Relaxed crystal structures

(POCl3)(Cl2) (P21/m), relaxed in r2SCAN+D4:
{"group": "P2_1/m", "cell": {"a": 5.786, "b": 7.038, "c": 9.54, "beta": 102.42}, "sites": [["P", "2e", 0.9547, 0.25, 0.2389], ["O", "2e", -0.049, 0.25, 0.391], ["Cl", "2e", 0.2755, 0.25, 0.1945], ["Cl", "4f", 0.7921, 0.0273, 0.129], ["Cl", "2e", 0.3778, 0.25, 0.5762], ["Cl", "2e", 0.7016, 0.25, 0.7039]]}

PCl5 (Pbcm), relaxed in r2SCAN+D4:
{"group": "Pbcm", "cell": {"a": 5.293, "b": 16.066, "c": 7.572}, "sites": [["P", "4d", 0.0318, 0.132, 0.25], ["Cl", "4d", 0.6205, 0.4063, 0.25], ["Cl", "4d", 0.8463, 0.2393, 0.25], ["Cl", "4d", 0.7893, 0.0398, 0.25], ["Cl", "8e", 0.2499, 0.1261, 0.0392]]}

PO2Cl3 (P21), relaxed in r2SCAN+D4:
{"group": "P2_1", "cell": {"a": 5.775, "b": 8.533, "c": 6.371, "beta": 120.76}, "sites": [["P", "2a", 0.0736, 0.032, 0.7983], ["O", "2a", 0.1008, 0.0501, 1.0574], ["O", "2a", 0.1886, 0.1711, 0.7475], ["Cl", "2a", 0.0221, 0.393, 0.8502], ["Cl", "2a", 0.6851, -0.002, 0.5566], ["Cl", "2a", 0.2564, 0.8343, 0.8053]]}

(POCl3)(PO2Cl3) (P1), relaxed in r2SCAN+D4:
{"group": "P1", "cell": {"a": 6.074, "b": 9.025, "c": 5.964, "alpha": 81.62, "beta": 122.3, "gamma": 85.86}, "sites": [["P", "1a", 0.0736, 0.032, 0.7983], ["O", "1a", 0.0868, -0.0125, 0.0735], ["O", "1a", 0.1266, 0.1857, 0.7618], ["Cl", "1a", 1.0065, 0.8105, 0.1352], ["Cl", "1a", 0.7171, 1.0023, 0.5024], ["Cl", "1a", 0.3277, 0.8693, 0.819], ["P", "1a", 0.8953, 0.4637, 0.062], ["O", "1a", 0.8542, 0.583, 0.1872], ["Cl", "1a", 0.257, 0.3409, 0.2868], ["Cl", "1a", 0.6501, 0.3175, -0.0029], ["Cl", "1a", 0.8387, 0.5425, 0.703]]}

PCl5 (R3m), relaxed in r2SCAN+D4:
{"group": "R3m", "cell": {"a": 8.256, "c": 8.914}, "sites": [["P", "3a", 0, 0, 0], ["Cl", "3a", 0, 0, 0.2223], ["Cl", "3a", 0, 0, 0.5488], ["Cl", "9b", 0.2019, 0.7981, 0.5987]]}

(POCl3)(Cl2) (P1), relaxed in r2SCAN+D4:
{"group": "P1", "cell": {"a": 6.643, "b": 6.811, "c": 6.041, "alpha": 86.72, "beta": 98.05, "gamma": 49.9}, "sites": [["P", "1a", 0, 0, 0], ["O", "1a", 0.2731, -0.1052, 0.0994], ["Cl", "1a", 0.9231, 1.0228, 0.6645], ["Cl", "1a", -0.0815, 0.7847, 0.1224], ["Cl", "1a", 0.7064, 0.3593, 0.0473], ["Cl", "1a", 0.3109, 0.1255, 0.444], ["Cl", "1a", 0.2344, 0.3314, 0.692]]}

PCl5 (Cmm2), relaxed in r2SCAN+D4:
{"group": "Cmm2", "cell": {"a": 7.114, "b": 8.714, "c": 5.559}, "sites": [["P", "2a", 0, 0, 0], ["Cl", "2b", 0, 0.5, 0.3969], ["Cl", "4d", 0.2222, 0, 0.7863], ["Cl", "4e", 0, 0.1886, 0.1961]]}
